Relaxed surfaces of CeCu3Al4O12 (Im-3)

Miller indices refer to the conventional cell with roughly a = 7.2 Å. A slab's termination, or an adsorbate's site, needn't be the most stable one. Unless it was free, the lattice is the bulk crystal's, which may come from another functional.

A (110) slab (8 Al, 2 Ce, 6 Cu and 24 O atoms, net moment 2 μB), relaxed in r2SCAN with the first 16 atoms held:
40
Lattice="6.1925 0 0 -2.0642 5.8384 0 0 0 25.0561" pbc="T T F"
O 1.545 3.287 11.098
Al 1.032 1.46 11.209
Cu 4.128 1.46 11.209
Cu 0 4.379 11.209
Al 3.096 4.379 11.209
O -1.545 5.471 11.319
O -0.52 1.91 12.21
O 2.154 5.692 12.21
O 1.974 1.249 12.846
O 3.609 3.561 12.846
O -0.09 4.443 13.101
Ce 0 0 13.737
Al 3.096 0 13.737
Al -1.032 2.919 13.737
Cu 2.064 2.919 13.737
O 4.219 1.396 14.373
O 1.605 0.627 7.824
O 4.073 4.116 7.824
O 3.995 1.554 8.061
Ce 2.199 2.824 8.628
Cu -2.025 5.811 8.592
Al 3.091 0.045 8.743
Al 5.116 2.909 8.743
O 0.371 4.116 8.703
O 0.106 1.656 9.459
O 2.603 5.187 9.459
O 2.574 0.945 10.248
O 4.096 3.097 10.248
O 0.538 2.312 14.586
O 2.128 4.561 14.586
O 1.923 0.208 15.291
O 4.573 3.956 15.291
Al 1.031 1.647 16.231
Al 2.919 4.317 16.231
O 5.778 0.293 16.341
Cu -0.08 4.436 16.261
Cu 4.232 1.386 16.418
O 2.66 2.498 16.581
O -0.124 2.785 17.056
O 1.461 5.027 17.056

A (110) slab with O added as an adsorbate (8 Al, 2 Ce, 6 Cu and 25 O atoms, net moment 2 μB), relaxed in r2SCAN with the first 20 atoms held:
41
Lattice="6.1925 0 0 -2.0642 5.8384 0 0 0 25.0561" pbc="T T F"
O 1.605 0.627 6.574
O 4.073 4.116 6.574
O 3.995 1.554 6.811
Cu -2.025 5.811 7.342
Ce 2.199 2.824 7.378
Al 3.091 0.045 7.493
Al 5.116 2.909 7.493
O 0.371 4.116 7.453
O 0.106 1.656 8.209
O 2.603 5.187 8.209
O 2.574 0.945 8.998
O 4.096 3.097 8.998
O 1.545 3.287 9.848
Al 1.032 1.46 9.959
Cu 4.128 1.46 9.959
Cu 0 4.379 9.959
Al 3.096 4.379 9.959
O -1.545 5.471 10.069
O -0.52 1.91 10.96
O 2.154 5.692 10.96
O 1.987 1.271 11.621
O 3.584 3.548 11.613
O -0.132 4.473 11.953
Al 3.101 0.034 12.543
Ce 6.174 0.015 12.504
Cu 2.05 2.926 12.465
Al 5.13 2.893 12.503
O 4.342 1.313 13.112
O 0.564 2.302 13.374
O 2.1 4.553 13.408
O 4.542 3.928 14.022
O 1.936 0.189 14.11
Al 1.098 1.61 15.019
Al 2.988 4.305 14.978
Cu -0.153 4.351 15.005
O 5.776 0.197 15.27
O 2.662 2.577 15.425
Cu 4.38 1.504 15.535
O -0.228 2.667 15.777
O 1.359 4.793 16.026
O 3.318 0.254 16.435

A (110) slab (8 Al, 2 Ce, 6 Cu and 24 O atoms, net moment 2.8 μB), relaxed in r2SCAN with the first 20 atoms held:
40
Lattice="6.1925 0 0 -2.0642 5.8384 0 0 0 25.0561" pbc="T T F"
O 1.605 0.627 6.574
O 4.073 4.116 6.574
O 3.995 1.554 6.811
Cu -2.025 5.811 7.342
Ce 2.199 2.824 7.378
Al 3.091 0.045 7.493
Al 5.116 2.909 7.493
O 0.371 4.116 7.453
O 0.106 1.656 8.209
O 2.603 5.187 8.209
O 2.574 0.945 8.998
O 4.096 3.097 8.998
O 1.545 3.287 9.848
Al 1.032 1.46 9.959
Cu 4.128 1.46 9.959
Cu 0 4.379 9.959
Al 3.096 4.379 9.959
O -1.545 5.471 10.069
O -0.52 1.91 10.96
O 2.154 5.692 10.96
O 2.001 1.266 11.599
O 3.601 3.53 11.599
O -0.134 4.473 11.94
Cu 2.067 2.917 12.436
Al 3.102 0.018 12.522
Al 5.146 2.908 12.522
Ce -2.051 5.829 12.537
O 4.311 1.33 13.145
O 0.561 2.31 13.33
O 2.137 4.539 13.33
O 1.941 0.219 14.053
O 4.569 3.935 14.053
Al 1.049 1.65 14.994
Al 2.922 4.3 14.994
Cu -0.08 4.435 15.015
O 5.824 0.261 15.13
Cu 4.26 1.368 15.216
O 2.663 2.495 15.352
O -0.144 2.773 15.792
O 1.466 5.049 15.792

A (110) slab with O2H added as an adsorbate (8 Al, 2 Ce, 6 Cu, 1 H and 26 O atoms, net moment 1 μB), relaxed in r2SCAN with the first 20 atoms held:
43
Lattice="6.1925 0 0 -2.0642 5.8384 0 0 0 25.0561" pbc="T T F"
O -0.124 2.785 6.75
O 1.461 5.027 6.75
O 2.66 2.498 7.225
Cu 4.232 1.386 7.388
O 5.778 0.293 7.465
Cu -0.08 4.436 7.545
Al 1.031 1.647 7.575
Al 2.919 4.317 7.575
O 1.923 0.208 8.515
O 4.573 3.956 8.515
O 0.538 2.312 9.22
O 2.128 4.561 9.22
O 4.219 1.396 9.433
Ce 0 0 10.069
Al 3.096 0 10.069
Al -1.032 2.919 10.069
Cu 2.064 2.919 10.069
O -0.09 4.443 10.705
O 1.974 1.249 10.96
O 3.609 3.561 10.96
O -0.507 1.919 11.625
O 2.162 5.691 11.636
O -1.536 5.462 12.502
Al 1.035 1.467 12.625
Cu 4.145 1.476 12.553
Cu 0.017 4.355 12.592
Al 3.106 4.36 12.634
O 1.554 3.286 12.712
O 2.615 1.022 13.487
O 4.1 3.049 13.537
O 0.142 1.609 14.317
O 0.154 4.288 14.446
O 2.616 5.153 14.351
Al 3.103 0.06 14.932
Al -1.009 2.881 15.115
Cu -1.999 5.769 15.194
Ce 2.174 2.837 15.323
O 3.939 1.554 15.695
O 1.653 0.46 15.966
O 4.122 4.119 15.983
O 0.268 2.826 16.622
H 0.018 4.749 16.9
O 0.767 4.112 17.058

A (110) slab (8 Al, 2 Ce, 6 Cu and 24 O atoms, net moment 2 μB), relaxed in r2SCAN with the first 20 atoms held:
40
Lattice="6.1925 0 0 -2.0642 5.8384 0 0 0 25.0561" pbc="T T F"
O -0.124 2.785 6.75
O 1.461 5.027 6.75
O 2.66 2.498 7.225
Cu 4.232 1.386 7.388
O 5.778 0.293 7.465
Cu -0.08 4.436 7.545
Al 1.031 1.647 7.575
Al 2.919 4.317 7.575
O 1.923 0.208 8.515
O 4.573 3.956 8.515
O 0.538 2.312 9.22
O 2.128 4.561 9.22
O 4.219 1.396 9.433
Ce 0 0 10.069
Al 3.096 0 10.069
Al -1.032 2.919 10.069
Cu 2.064 2.919 10.069
O -0.09 4.443 10.705
O 1.974 1.249 10.96
O 3.609 3.561 10.96
O -0.492 1.92 11.618
O 2.155 5.662 11.618
O -1.572 5.49 12.532
Cu 4.152 1.443 12.569
Al 1.034 1.46 12.638
Cu -0.006 4.383 12.621
Al 3.097 4.377 12.638
O 1.567 3.271 12.847
O 2.601 0.917 13.557
O 4.131 3.081 13.557
O 0.121 1.642 14.381
O 2.62 5.176 14.382
Al 3.108 0.038 15.081
Al 5.129 2.896 15.081
Ce 2.21 2.816 15.214
O 0.386 4.106 15.155
Cu -2.009 5.799 15.243
O 4.008 1.546 15.761
O 1.624 0.617 16.001
O 4.088 4.102 16.001
